Relaxed structures: amorphous SiO2/HfO2 with an oxide layer of 50% Ba and 50% Lu

Each slab has the added oxide between SiO2 below and HfO2 above. Learned potentials melted, quenched and relaxed it. DFT then relaxed only its middle, for up to 12 steps.

A slab (Ba4Hf24Lu4O106Si24), relaxed in r2SCAN:
162
Lattice="10.5 0 0 0 10.5 0 0 0 30" pbc="T T F"
O 2.688 8.373 5.484
O 5.634 8.903 5.524
O 8.114 7.74 5.582
O 8.917 5.226 5.816
O 0.233 7.231 5.806
O 9.83 2.774 6.029
O 7.098 3.295 6.233
O 2.514 5.866 6.154
Si 9.237 6.753 6.244
Si 4.132 8.754 6.186
O 1.936 1.716 6.305
Si 1.753 7.309 6.332
Si 7.04 8.724 6.328
O 4.581 2.198 6.494
Si 8.638 3.799 6.53
O 4.945 4.82 6.475
O 7.721 10.191 6.547
O 3.812 10.216 6.794
O 10.269 0.332 6.901
Si 0.407 1.832 6.856
Si 5.612 3.394 6.898
Si 3.354 1.25 7.006
Si 3.883 5.871 7.049
O 4.424 7.41 7.074
Si 8.854 0.055 7.66
O 6.888 8.104 7.85
O 9.16 6.843 7.867
O 1.863 7.658 7.951
O 8.757 3.938 8.157
O 0.353 2.418 8.394
O 8.46 1.379 8.51
O 5.71 3.415 8.502
O 3.043 1.366 8.574
O 3.432 5.638 8.604
Si 8.254 7.881 8.722
O 9.001 9.326 8.704
Si 9.342 2.672 8.988
Si 2.546 6.866 9.229
O 4.718 9.749 9.605
Si 4.112 0.738 9.732
O 5.437 1.585 9.951
Si 5.535 3.208 10.089
O 3.165 7.985 10.145
O 8.067 7.269 10.171
O 1.641 6.14 10.427
O 9.483 3.001 10.555
O 6.97 3.574 10.732
Si 4.485 8.595 10.751
Ba 1.879 3.191 10.935
O 5.57 7.393 10.928
O 4.395 3.885 10.957
O 3.304 0.879 11.142
O 7.064 9.426 11.22
Si 7.109 7.811 11.357
Si 8.147 2.856 11.561
O 8.058 1.262 11.655
Si 1.355 6.399 12.11
O 4.211 9.228 12.214
Si 7.155 0.114 12.329
O 0.271 7.531 12.406
Si 4.128 0.338 12.503
O 0.867 4.88 12.494
O 5.692 0.79 12.568
O 7.511 7.227 12.767
O 8.214 3.603 12.95
O 2.696 6.679 13.08
Ba 5.509 5.339 13.232
O 0.457 2.008 13.519
O 7.84 9.964 13.618
O 3.362 0.865 13.748
Lu 10.067 3.917 13.827
Lu 9.297 8.057 13.829
O 9.362 5.918 14.468
Si 0.227 1.093 14.835
O 10.399 9.997 14.751
Hf 2.803 6.875 15.127
O 2.941 4.841 15.305
Lu 7.965 0.056 15.7
Lu 3.789 0.383 15.728
O 5.974 0.846 15.706
O 9.409 1.666 15.669
O 4.753 6.8 15.729
O 3.212 8.837 15.692
O 1.558 1.397 15.845
O 0.807 6.934 15.796
O 0.254 4.264 15.938
Si 10.147 5.792 15.884
O 8.298 8.34 15.92
Hf 2.314 3.318 16.354
O 4.008 2.335 16.821
O 8.946 5.914 16.995
Ba 0.9 9.294 17.225
Si 8.289 7.423 17.266
Hf 4.65 7.966 17.39
Hf 5.849 1.722 17.567
O 7.517 0.529 17.837
O 2.725 7.423 17.807
O 4.641 10.069 17.793
O 6.834 7.408 17.996
Ba 9.496 2.902 18.23
O 1.862 3.686 18.173
O 6.762 3.339 18.311
O 9.401 7.999 18.268
O 2.286 0.231 19.023
O 9.735 0.243 19.159
O 4.689 7.168 19.227
O 5.666 1.468 19.615
O 0.894 5.887 19.712
Hf 4.167 0.047 19.826
Hf 7.701 0.072 19.806
Hf 2.622 7.136 19.812
Hf 9.941 7.189 20.043
O 6.058 9.354 20.025
Hf 2.073 3.62 20.124
O 0.942 8.586 20.113
Hf 6.482 7.18 20.2
Hf 0.776 0.258 20.308
O 0.632 2.282 20.301
Hf 6.389 3.375 20.317
O 6.019 5.25 20.353
O 8.439 5.911 20.476
O 8.027 2.026 20.558
O 3.356 2.096 20.567
O 3.181 5.322 20.606
O 8.453 8.783 20.607
O 3.391 8.906 20.647
O 4.745 0.202 22.185
O 9.994 0.203 22.184
O 4.74 3.711 22.183
O 9.991 3.704 22.185
O 4.747 7.204 22.183
O 9.995 7.206 22.182
O 2.219 0.205 22.38
O 7.469 0.204 22.376
O 2.215 3.705 22.38
O 7.465 3.705 22.379
O 2.221 7.207 22.374
O 7.47 7.206 22.382
Hf 3.331 1.956 22.669
Hf 8.583 1.955 22.669
Hf 3.334 5.456 22.667
Hf 8.582 5.455 22.668
Hf 3.338 8.956 22.668
Hf 8.587 8.955 22.669
Hf 0.749 0.203 23.768
Hf 6.002 0.203 23.767
Hf 0.745 3.704 23.768
Hf 5.995 3.705 23.766
Hf 0.752 7.205 23.764
Hf 5.999 7.205 23.768
O 4.705 1.961 24.137
O 9.954 1.956 24.141
O 4.702 5.458 24.143
O 9.955 5.458 24.139
O 4.711 8.954 24.142
O 9.961 8.956 24.142
O 1.895 1.954 24.196
O 7.145 1.953 24.192
O 1.896 5.455 24.19
O 7.144 5.454 24.193
O 1.902 8.954 24.191
O 7.152 8.956 24.194

A slab (Ba4Hf24Lu4O106Si24), relaxed in r2SCAN:
162
Lattice="10.5 0 0 0 10.5 0 0 0 30" pbc="T T F"
O 8.064 9.692 5.448
O 6.904 7.275 5.69
O 8.141 2.042 5.89
O 1.685 6.778 5.959
O 9.667 7.594 5.964
O 1.143 9.414 5.953
O 4.306 6.373 6.086
Si 8.178 8.204 6.154
O 1.596 1.596 6.267
O 2.412 4.269 6.327
Si 8.206 0.493 6.443
Si 0.683 7.931 6.487
O 10.346 3.455 6.642
Si 2.838 5.842 6.613
Si 5.647 7.048 6.742
Si 0.858 0.258 6.835
Si 1.409 3.101 6.9
O 9.749 0.4 6.957
Si 8.802 3.103 6.966
O 8.108 4.556 7.141
O 6.993 0.261 7.538
O 5.395 8.51 7.471
O 7.948 8.412 7.774
O 6.148 6.028 7.89
O 0.767 7.976 8.118
O 2.857 6.079 8.207
Si 6.639 9.309 8.207
O 8.52 2.298 8.363
O 1.36 10.481 8.358
O 1.627 2.932 8.487
Si 7.375 5.182 8.459
O 5.357 10.168 9.083
Si 0.899 9.18 9.209
O 4.082 2.035 9.261
O 6.852 3.969 9.392
O 8.328 6.152 9.403
Si 2.645 2.675 9.732
Si 7.753 2.68 9.743
Si 2.717 5.739 9.784
O 6.969 8.632 9.823
Si 5.135 0.967 9.902
O 9.967 9.624 9.876
Si 8.159 7.636 9.961
O 2.994 4.2 10.227
O 6.624 1.625 10.288
O 1.348 6.346 10.427
O 1.903 8.822 10.463
O 3.706 6.671 10.706
O 1.93 1.814 10.868
O 8.69 2.975 11.01
O 9.051 7.834 11.281
O 4.465 0.621 11.364
Si 2.42 7.387 11.516
Si 9.555 9.461 11.466
Lu 2.174 0.063 11.965
O 8.354 10.338 12.015
O 3.388 8.62 12.383
Lu 7.763 1.783 12.49
Ba 9.955 5.334 12.49
O 0.286 9.635 12.472
O 1.946 6.572 12.848
Si 4.807 0.83 12.965
O 5.792 2.048 13.225
O 7.704 5.903 13.335
O 5.48 9.887 13.404
O 3.319 0.964 13.576
O 5.331 7.145 13.619
Si 4.533 8.563 13.559
Ba 3.743 4.893 13.786
O 8.989 2.025 14.133
Si 6.733 6.534 14.418
Ba 9.205 9.824 14.729
O 3.785 8.782 14.98
O 10.175 4.107 15.282
O 7.336 7.767 15.278
O 6.069 5.349 15.398
Si 9.259 2.799 15.542
O 1.016 9.791 15.696
O 2.562 4.156 16.049
O 2.226 6.983 16.069
O 10.014 7.272 16.07
Ba 3.04 0.81 16.188
O 7.834 3.235 16.196
Si 3.542 7.885 16.315
O 9.903 1.669 16.549
Lu 0.742 5.491 16.498
O 4.918 7.429 16.955
Hf 6.538 4.322 17.102
Hf 0.823 8.529 17.067
Lu 8.138 7.667 17.215
O 4.692 3.543 17.536
Si 3.093 3.871 17.548
O 3.011 8.867 17.518
O 9.37 9.453 17.515
O 5.123 0.846 17.658
O 2.232 2.563 18.127
O 7.536 5.753 18.067
Hf 10.076 0.734 18.315
O 0.279 6.478 18.36
O 2.758 5.145 18.513
O 6.727 8.96 18.501
O 1.093 9.988 18.626
Hf 4.768 8.379 18.819
O 6.919 2.916 18.897
O 5.233 6.291 19.118
Hf 5.108 1.75 19.259
O 10.124 2.611 19.325
O 3.955 10.218 19.745
O 8.737 0.585 19.812
O 8.604 7.581 20.028
Hf 1.688 2.786 20.135
O 3.665 3.289 20.139
Hf 7.041 6.113 20.124
O 3.306 7.619 20.085
Hf 3.825 5.506 20.215
Hf 10.262 6.282 20.185
Hf 7.55 9.492 20.231
Hf 8.306 2.745 20.26
Hf 2.206 9.474 20.277
O 8.674 4.762 20.37
O 6.318 0.809 20.653
O 1.258 0.901 20.736
O 0.969 4.586 20.734
O 5.816 4.642 20.826
O 0.771 7.934 20.776
O 6.115 7.995 20.766
O 2.203 2.674 22.367
O 7.458 2.671 22.376
O 2.207 6.17 22.367
O 7.458 6.164 22.372
O 2.203 9.667 22.367
O 7.452 9.674 22.374
O 4.928 2.67 22.561
O 10.178 2.674 22.572
O 4.931 6.17 22.569
O 10.179 6.174 22.564
O 4.926 9.673 22.569
O 10.172 9.67 22.559
Hf 0.788 0.92 22.847
Hf 0.792 7.924 22.849
Hf 6.043 0.922 22.859
Hf 0.793 4.424 22.853
Hf 6.045 4.419 22.855
Hf 6.041 7.921 22.855
Hf 3.455 2.67 23.951
Hf 8.706 2.671 23.962
Hf 3.455 6.169 23.955
Hf 8.708 6.17 23.957
Hf 3.452 9.67 23.954
Hf 8.706 9.67 23.956
O 2.156 0.92 24.32
O 7.409 0.924 24.335
O 2.157 4.426 24.33
O 7.409 4.42 24.334
O 2.159 7.922 24.324
O 7.412 7.92 24.326
O 4.597 0.925 24.38
O 9.851 0.916 24.375
O 4.599 4.416 24.375
O 9.853 4.426 24.38
O 4.6 7.92 24.38
O 9.854 7.923 24.377

A slab (Ba4Hf24Lu4O106Si24), relaxed in r2SCAN:
162
Lattice="10.5 0 0 0 10.5 0 0 0 30" pbc="T T F"
O 3.106 8.949 5.488
O 0.48 10.253 5.517
O 5.95 8.423 5.64
O 4.925 0.256 5.969
O 8.492 9.428 6.076
O 8.967 1.576 6.218
Si 4.584 9.181 6.166
Si 1.683 9.349 6.211
O 7.892 6.78 6.315
Si 9.61 0.079 6.396
Si 7.364 8.308 6.484
O 0.907 7.991 6.605
O 6.48 2.259 6.732
O 8.209 4.13 6.908
O 10.202 5.732 7.027
Si 8.014 2.541 7.14
Si 5.309 1.259 7.173
Si 8.597 5.654 7.258
O 3.987 2.076 7.542
O 2.145 10.183 7.523
Si 0.682 6.831 7.683
O 4.511 8.769 7.76
O 10.131 0.107 7.953
O 2.105 6.207 8.055
O 7.072 8.589 8.067
O 5.833 0.377 8.436
Si 1.116 0.447 8.517
O 1.533 2.036 8.502
O 8.243 2.182 8.712
Si 3.064 2.583 8.74
Si 5.747 9.278 8.706
O 3.358 4.165 8.807
O 8.265 6.064 8.808
O 0.012 7.313 9.088
Si 2.675 5.5 9.375
Si 9.194 6.766 9.942
O 0.974 10.34 10.032
O 3.393 1.911 10.154
Si 7.775 2.416 10.234
O 3.691 6.551 10.202
O 5.47 8.673 10.157
O 6.413 3.208 10.315
O 1.557 5.07 10.425
O 3.018 9.118 10.705
O 8.432 7.852 10.845
Si 4.164 7.984 10.857
O 9.802 5.735 11.076
Si 1.463 9.205 11.109
O 7.531 1.043 11.212
O 8.98 2.869 11.348
O 1.063 7.653 11.259
Lu 5.025 2.033 11.385
Si 0.829 6.09 11.54
Ba 1.27 2.754 11.98
O 6.83 6.144 12.232
Si 7.783 7.435 12.333
O 5.055 0.22 12.499
Si 8.379 1.749 12.475
O 4.524 8.018 12.456
O 0.945 9.736 12.533
O 3.804 3.192 12.676
O 7.019 8.83 12.774
O 1.526 5.617 12.875
Si 5.485 9.265 13.024
O 9.614 0.951 13.186
O 7.361 2.41 13.537
O 8.856 6.992 13.467
Si 0.446 0.113 13.785
Lu 3.358 4.887 13.786
Lu 7.689 4.925 13.751
O 1.704 1.11 14.046
O 9.687 3.913 14.29
O 5.372 4.546 14.525
O 5.333 9.483 14.643
Ba 4.851 1.868 14.742
O 1.903 3.818 14.827
O 0.15 9.97 15.238
Si 0.379 3.828 15.387
O 7.508 5.734 15.699
O 4.814 7.229 15.94
Ba 9.513 7.261 15.907
Si 5.126 8.785 16.103
Lu 1.669 0.969 16.187
Ba 8.302 1.962 16.16
O 0.21 2.379 16.19
Hf 5.639 5.407 16.315
O 0.104 4.899 16.576
O 3.824 9.625 16.697
O 3.459 1.935 16.934
O 3.849 4.571 17
O 6.486 9.101 16.987
O 6.503 3.607 17.196
Si 3.406 3.303 17.822
O 1.614 0.617 18.446
O 5.94 5.97 18.377
O 1.467 6.122 18.438
O 8.982 3.237 18.451
O 1.87 3.343 18.462
O 9.072 8.529 18.456
O 5.534 0.494 18.612
O 8.861 0.515 18.572
Hf 0.188 4.612 18.617
O 8.925 5.817 18.558
Hf 3.615 9.988 18.648
Hf 7.351 4.49 18.747
Hf 7.217 9.687 18.793
O 1.995 8.744 18.998
Hf 0.142 9.662 19.117
O 4.104 2.98 19.308
O 4.636 8.519 19.368
Hf 1.784 1.949 20.038
Hf 5.466 1.752 20.141
Hf 8.895 1.944 20.054
O 7.054 3.002 20.121
Hf 5.449 6.878 20.07
Hf 1.823 7.012 20.078
Hf 8.905 7.112 20.095
O 7.143 8.213 20.123
O 0.157 3.058 20.266
O 3.562 0.648 20.498
O 0.067 8.291 20.523
O 7.199 0.486 20.572
O 0.15 0.57 20.574
O 0.133 5.745 20.57
O 7.215 5.705 20.604
O 3.624 6.057 20.563
O 1.892 1.712 22.226
O 5.393 1.712 22.23
O 8.893 1.713 22.229
O 1.894 6.964 22.235
O 5.393 6.96 22.232
O 8.897 6.964 22.232
O 1.897 4.436 22.424
O 5.395 4.433 22.426
O 8.896 4.437 22.429
O 1.896 9.685 22.427
O 5.396 9.683 22.424
O 8.895 9.685 22.426
Hf 0.144 0.299 22.71
Hf 3.647 0.297 22.709
Hf 7.147 0.299 22.713
Hf 7.146 5.548 22.714
Hf 0.146 5.551 22.717
Hf 3.646 5.55 22.715
Hf 1.896 2.961 23.812
Hf 5.395 2.961 23.815
Hf 8.896 2.961 23.815
Hf 1.895 8.214 23.82
Hf 5.395 8.212 23.816
Hf 8.895 8.213 23.817
O 0.145 1.666 24.182
O 3.645 1.666 24.18
O 7.146 1.665 24.187
O 0.148 4.107 24.239
O 3.645 4.107 24.24
O 7.144 4.107 24.241
O 0.144 6.918 24.191
O 3.647 6.916 24.188
O 7.146 6.917 24.185
O 0.145 9.36 24.239
O 3.646 9.358 24.24
O 7.144 9.358 24.24

A slab (Ba4Hf24Lu4O106Si24), relaxed in r2SCAN:
162
Lattice="10.5 0 0 0 10.5 0 0 0 29" pbc="T T F"
O 5.563 3.87 5.033
O 8.309 4.967 5.048
O 2.836 3.386 5.268
O 0.028 6.51 5.307
O 0.514 9.245 5.423
O 0.252 3.848 5.531
O 1.137 1.319 5.725
Si 7.028 4.199 5.735
Si 9.777 5.136 5.769
O 6.629 0.207 5.928
O 9.182 0.542 5.947
O 7.637 2.713 5.944
Si 4.324 3.213 5.91
O 4.456 1.588 6.038
Si 1.472 2.885 6.004
Si 0.607 7.782 6.137
O 4.326 9.26 6.087
Si 0.201 0.11 6.258
Si 7.81 1.194 6.443
Si 5.103 0.162 6.48
O 2.194 7.564 6.455
O 6.644 5.121 7.03
Si 3.623 8.075 7.026
O 4.559 6.758 7.239
O 4.365 4.037 7.332
O 9.522 5.233 7.357
O 10.154 7.907 7.46
O 1.792 2.909 7.596
Si 5.218 5.362 7.798
O 0.399 10.289 7.88
O 7.838 1.337 8.045
O 5.194 0.178 8.087
O 3.38 8.829 8.451
Si 10.381 8.952 8.693
Si 9.777 4.898 8.912
Si 3.984 10.209 9.034
Si 1.978 2.267 9.145
O 9.245 3.354 9.076
O 3.042 1.009 9.152
O 8.879 9.26 9.273
Si 8.072 2.286 9.362
O 0.811 4.869 9.45
O 5.243 5.343 9.372
O 0.891 8.479 9.785
O 9.003 5.993 9.854
O 0.728 1.545 10.002
O 6.974 3.226 10.168
O 2.563 3.371 10.191
O 4.683 9.869 10.447
O 8.282 1.138 10.48
Si 8.462 10.044 10.603
Si 4.753 5.795 10.831
Si 1.735 4.769 10.851
O 3.128 5.731 11.018
O 5.354 7.296 10.959
O 7.143 9.363 11.238
Si 0.583 0.776 11.44
Si 5.59 8.838 11.359
Si 9.313 6.115 11.475
O 9.856 10.092 11.519
O 0.485 6.101 11.562
Si 7.059 3.89 11.675
O 5.626 4.772 11.811
Lu 0.767 8.302 11.849
O 8.358 4.863 11.998
O 1.83 10.394 11.952
Ba 4.242 1.231 12.346
O 1.423 4.112 12.338
O 9.069 7.497 12.314
O 0.149 1.845 12.583
O 7.014 2.779 12.847
O 5.018 9.122 12.799
Si 1.037 2.981 13.43
O 2.468 2.425 13.936
O 0.541 8.381 13.935
O 4.152 6.416 14.361
Hf 9.054 8.674 14.416
O 9.212 0.071 14.514
Lu 8.463 2.207 14.506
Ba 5.104 4.244 14.466
O 10.472 3.29 14.625
O 4.723 0.382 14.693
Lu 4.99 8.273 14.71
Ba 1.65 0.153 14.952
Ba 1.726 6.426 15.086
O 7.142 8.425 15.193
O 7.45 3.951 15.454
O 3.216 8.73 15.75
O 6.907 1.523 15.908
Si 5.385 0.991 15.993
O 9.688 8.008 16.215
O 4.54 2.269 16.58
O 5.322 10.319 17.233
O 9.024 2.235 17.331
Hf 7.312 3.495 17.306
O 5.218 7.58 17.337
Lu 7.103 8.769 17.316
O 1.863 4.748 17.441
O 1.789 2.225 17.503
O 5.303 4.608 17.505
O 8.985 4.744 17.532
O 1.681 10.007 17.544
O 1.769 7.454 17.556
Hf 3.47 8.613 17.7
O 8.9 9.948 17.677
Hf 0.123 3.388 17.865
Hf 3.491 3.427 17.867
Hf 0.084 8.716 17.866
O 7.3 7.14 18.705
O 6.89 1.967 18.771
Hf 5.414 6.103 18.884
Hf 8.742 0.873 18.993
Hf 5.357 0.733 19.129
Hf 1.793 0.828 19.058
Hf 8.788 5.907 19.13
Hf 1.841 6.056 19.051
O 10.39 7.17 19.143
O 3.675 1.954 19.216
O 3.614 7.115 19.205
O 0.037 1.967 19.316
O 3.594 9.911 19.415
O 0.162 4.633 19.517
O 3.518 4.651 19.506
O 7.087 4.697 19.481
O 6.989 9.98 19.495
O 0.117 9.96 19.56
O 1.819 0.58 21.158
O 5.324 0.578 21.157
O 8.822 0.582 21.159
O 1.828 5.83 21.172
O 5.327 5.829 21.172
O 8.829 5.835 21.178
O 1.823 3.304 21.363
O 5.326 3.303 21.36
O 8.825 3.307 21.366
O 5.325 8.548 21.356
O 1.827 8.55 21.355
O 8.826 8.553 21.364
Hf 0.077 9.669 21.64
Hf 3.576 9.667 21.638
Hf 7.074 9.666 21.642
Hf 0.076 4.421 21.659
Hf 3.575 4.418 21.652
Hf 7.075 4.421 21.657
Hf 1.822 1.828 22.746
Hf 5.323 1.828 22.745
Hf 8.822 1.828 22.747
Hf 1.829 7.084 22.753
Hf 5.326 7.082 22.754
Hf 8.828 7.085 22.76
O 0.071 0.534 23.115
O 3.574 0.535 23.11
O 7.072 0.534 23.114
O 0.083 5.788 23.135
O 3.579 5.787 23.126
O 7.076 5.787 23.132
O 0.073 2.975 23.181
O 3.573 2.976 23.175
O 7.072 2.976 23.179
O 0.08 8.231 23.174
O 3.577 8.232 23.174
O 7.074 8.23 23.175

A slab (Ba4Hf24Lu4O106Si24), relaxed in r2SCAN:
162
Lattice="10.5 0 0 0 10.5 0 0 0 29" pbc="T T F"
O 8.124 0.929 5.066
O 7.974 6.078 5.209
O 0.269 1.223 5.338
O 9.106 3.44 5.266
O 7.489 8.835 5.283
O 5.513 0.102 5.379
Si 9.298 1.867 5.704
Si 7.098 10.354 5.727
O 2.879 0.58 5.878
O 4.642 2.486 5.97
Si 8.251 4.642 5.988
O 5.643 7.14 6.003
Si 7.268 7.373 5.963
O 1.047 9.253 6.142
O 6.774 4.021 6.188
O 4.247 4.987 6.225
Si 1.318 0.357 6.258
Si 4.408 0.924 6.262
O 2.831 7.26 6.322
Si 4.265 6.544 6.645
Si 5.257 3.793 6.657
Si 1.547 7.996 7.048
O 7.22 0.104 7.339
O 9.171 1.807 7.324
O 0.276 7.023 7.331
O 9.016 5.047 7.377
O 8.074 7.434 7.396
O 1.049 0.831 7.795
O 4.71 0.629 7.852
Si 9.333 6.546 7.951
O 5.75 8.758 8.156
O 5.366 3.629 8.269
O 4.401 6.579 8.267
Si 6.03 10.327 8.393
Si 10.263 1.562 8.476
O 2.059 8.61 8.456
O 2.837 3.448 8.829
O 0.17 3.111 8.878
Si 5.118 7.678 9.203
Si 4.382 3.514 9.527
O 9.049 6.698 9.576
Si 1.511 3.491 9.707
O 6.092 0.05 9.935
O 10.145 0.878 9.98
O 6.367 7.019 9.967
Si 2.346 8.595 10.039
O 3.966 8.306 10.21
O 5.1 2.361 10.425
O 1.253 4.917 10.373
O 4.351 4.801 10.495
Si 7.847 7.311 10.585
O 1.927 10.064 10.584
O 1.692 2.288 10.802
O 1.458 7.513 10.838
O 7.933 8.871 10.938
Si 0.961 0.79 11.04
Si 5.685 1.022 11.167
Si 1.359 6.058 11.61
Ba 9.285 3.862 11.673
O 7.184 0.951 11.882
O 7.89 6.381 11.924
O 4.494 0.54 12.122
Si 4.152 5.015 12.109
O 2.817 5.9 12.297
Si 7.929 9.919 12.263
O 0.112 5.725 12.5
O 1.035 0.895 12.638
O 5.337 6.033 12.61
O 9.462 10.014 12.637
O 4.108 3.626 12.872
O 7.219 4.185 13.046
Si 6.883 5.762 13.071
Lu 3.086 1.739 13.211
O 6.957 9.357 13.424
Ba 4.38 8.748 13.595
Lu 0.564 9.641 14.091
O 1.683 7.717 14.312
Lu 6.264 2.918 14.538
O 7.028 6.366 14.552
O 2.522 0.075 14.671
O 4.509 1.853 14.744
O 7.718 1.599 15.118
Si 2.379 6.88 15.549
O 4.036 6.975 15.477
O 9.533 9.596 15.513
Lu 7.347 10.038 15.488
O 2.059 5.304 15.781
O 5.165 10.034 15.998
O 5.84 4.237 16.067
Hf 3.615 0.912 16.208
O 1.963 2.344 16.211
Hf 5.812 6.288 16.21
Ba 9.493 7.11 16.28
O 6.737 8.049 16.605
Ba 9.63 1.767 16.757
O 1.773 7.736 16.822
Hf 2.365 3.928 17.292
O 4.282 2.432 17.648
O 7.258 0.089 17.805
O 6.991 5.619 17.798
O 4.045 5.122 17.901
O 0.614 4.571 17.974
O 0.866 10.305 18.012
Hf 5.748 9.204 18.102
O 3.759 10.383 18.06
O 7.552 2.797 18.203
Hf 5.832 3.824 18.225
O 4.173 7.863 18.449
Hf 2.283 8.864 18.389
O 9.486 7.059 18.791
O 2.146 2.303 19.185
O 6.744 8.031 19.377
Hf 7.306 1.249 19.455
Hf 3.984 1.321 19.548
Hf 0.41 5.811 19.535
Hf 7.669 6.364 19.547
Hf 0.784 0.956 19.607
Hf 3.816 6.214 19.606
O 1.914 7.349 19.601
O 9.286 0.962 19.666
O 5.596 2.493 19.837
O 5.632 10.421 19.93
O 5.712 5.199 19.991
O 2.319 4.934 20.094
O 2.312 10.225 20.147
O 9.2 4.937 20.171
O 0.488 0.951 21.72
O 3.988 0.958 21.716
O 7.488 0.958 21.719
O 0.492 6.2 21.724
O 3.989 6.209 21.721
O 7.488 6.21 21.724
O 0.49 3.675 21.914
O 3.989 3.683 21.917
O 7.492 3.684 21.912
O 0.489 8.925 21.905
O 3.99 8.931 21.919
O 7.488 8.931 21.917
Hf 2.239 4.796 22.206
Hf 5.74 4.8 22.202
Hf 9.243 4.798 22.205
Hf 2.238 10.045 22.198
Hf 5.739 10.048 22.204
Hf 9.24 10.047 22.199
Hf 0.488 2.207 23.305
Hf 3.988 2.21 23.302
Hf 7.489 2.214 23.301
Hf 0.489 7.462 23.303
Hf 3.988 7.46 23.308
Hf 7.488 7.463 23.308
O 2.238 0.915 23.67
O 5.736 0.92 23.673
O 9.238 0.917 23.672
O 2.237 3.357 23.735
O 5.742 3.36 23.727
O 9.239 3.359 23.732
O 2.242 6.167 23.678
O 5.737 6.169 23.676
O 9.239 6.169 23.677
O 2.234 8.61 23.729
O 5.739 8.611 23.736
O 9.243 8.612 23.728

A slab (Ba4Hf24Lu4O106Si24), relaxed in r2SCAN:
162
Lattice="10.5 0 0 0 10.5 0 0 0 29" pbc="T T F"
O 4.651 5.591 5.047
O 7.371 4.934 5.075
O 1.428 1.684 5.322
O 9.384 2.866 5.316
O 2.756 3.813 5.283
O 6.246 7.569 5.261
O 9.777 0.232 5.586
Si 6.162 5.963 5.564
O 4.251 1.66 5.748
Si 10.389 1.69 5.89
O 6.855 2.518 5.926
Si 8.045 3.649 5.903
Si 3.29 5.213 5.865
O 2.093 6.323 5.878
O 6.211 10.37 5.887
Si 2.782 2.344 5.971
O 8.3 8.687 6.035
O 0.492 8.458 6.225
Si 6.706 8.83 6.207
Si 5.757 1.38 6.362
Si 9.676 9.382 6.47
Si 1.117 7.121 6.916
O 6.214 5.723 7.169
O 8.59 4.231 7.343
O 3.717 4.89 7.395
O 10.267 6.33 7.402
O 10.495 1.789 7.522
O 2.528 2.356 7.589
O 6.161 8.542 7.704
O 5.701 1.542 7.974
O 9.468 9.701 8.041
O 0.676 4.146 8.207
Si 9.78 4.975 8.168
Si 5.046 5.304 8.201
O 2.06 7.514 8.187
Si 1.121 2.605 8.363
O 5.624 4.035 9.001
O 4.763 6.648 9.067
Si 5.706 7.989 9.142
Si 6.158 2.512 9.196
O 7.763 2.36 9.473
Si 9.96 9.574 9.574
O 9.268 5.189 9.687
Si 1.763 7.84 9.732
O 2.505 9.245 9.816
O 0.476 0.268 9.891
O 7.043 7.491 9.909
O 0.164 8.142 9.882
O 1.431 2.55 9.969
O 5.025 9.101 10.101
O 3.601 0.809 10.741
O 5.707 2.108 10.682
O 8.782 9.728 10.662
O 2.296 6.763 10.79
Si 3.661 9.72 10.794
Si 0.695 1.449 10.981
O 9.764 2.176 11.129
Si 8.191 2.332 11.056
Lu 2.05 4.725 11.335
Si 9.119 5.084 11.32
O 3.667 3.413 11.364
Si 7.054 7.304 11.506
Si 4.326 1.977 11.568
O 7.98 3.87 11.664
O 8.389 6.453 11.846
O 7.628 1.107 12.008
O 0.034 4.859 12.016
Si 8.146 10.062 12.103
O 5.766 6.621 12.177
O 7.015 8.821 12.21
O 3.357 9.212 12.282
O 1.284 1.107 12.392
Lu 3.844 7.306 12.91
O 3.107 5.349 13.034
O 4.74 1.777 13.109
Ba 5.549 4.258 13.204
O 8.86 9.797 13.517
Ba 1.028 9.703 14.054
Lu 7.223 8.487 14.506
O 5.077 8.264 14.654
O 8.143 6.727 14.85
O 2.696 7.502 14.807
Ba 1.744 5.052 15.126
Ba 4.62 1.313 15.629
Si 3.821 8.257 15.719
O 3.612 3.589 16.111
O 3.208 9.735 16.11
O 10.227 8.652 16.304
O 10.222 5.465 16.517
Hf 9.018 6.98 16.556
O 7.325 8.665 16.572
O 4.137 7.732 17.221
O 5.428 2.544 17.927
O 1.651 0.199 18.028
O 1.602 2.85 17.999
Hf 3.456 3.87 18.042
O 2.034 5.398 18.035
O 8.086 5.667 18
O 8.661 0.214 18.085
O 8.583 2.992 18.112
Hf 10.44 9.561 18.082
Lu 10.443 4.159 18.24
O 5.174 5.149 18.169
O 5.21 10.276 18.172
Hf 3.228 9.302 18.337
Hf 7.084 9.383 18.38
Hf 6.845 3.907 18.536
O 9.043 8.131 18.648
O 1.371 8.218 18.649
O 6.654 7.766 19.526
Hf 5.184 1.312 19.63
Hf 1.639 1.534 19.606
Hf 1.852 6.54 19.63
Hf 5.059 6.486 19.65
Hf 8.725 1.54 19.678
O 3.5 2.506 19.653
Hf 8.423 6.598 19.724
O 3.564 7.798 19.743
O 10.419 2.631 19.945
O 10.368 5.678 19.924
O 6.881 2.565 20.026
O 3.386 0.017 20.066
O 10.404 0.045 20.063
O 6.97 0.051 20.131
O 6.869 5.244 20.184
O 3.432 5.251 20.18
O 1.658 1.196 21.788
O 5.153 1.194 21.782
O 8.662 1.197 21.78
O 1.659 6.444 21.785
O 5.156 6.445 21.784
O 8.659 6.448 21.782
O 1.657 3.922 21.978
O 5.154 3.924 21.973
O 8.655 3.925 21.975
O 1.659 9.171 21.976
O 5.155 9.173 21.98
O 8.658 9.177 21.976
Hf 3.405 5.043 22.269
Hf 6.905 5.042 22.268
Hf 10.406 5.042 22.268
Hf 3.406 10.292 22.273
Hf 6.906 10.291 22.267
Hf 10.41 10.293 22.269
Hf 1.656 2.458 23.37
Hf 5.154 2.457 23.363
Hf 8.656 2.456 23.363
Hf 1.657 7.707 23.367
Hf 5.156 7.706 23.368
Hf 8.658 7.709 23.364
O 3.407 1.169 23.742
O 6.907 1.167 23.733
O 10.407 1.168 23.739
O 3.406 6.417 23.74
O 6.908 6.418 23.736
O 10.407 6.419 23.736
O 3.406 3.61 23.796
O 6.903 3.607 23.789
O 10.404 3.609 23.793
O 3.405 8.859 23.8
O 6.907 8.858 23.793
O 10.407 8.86 23.794
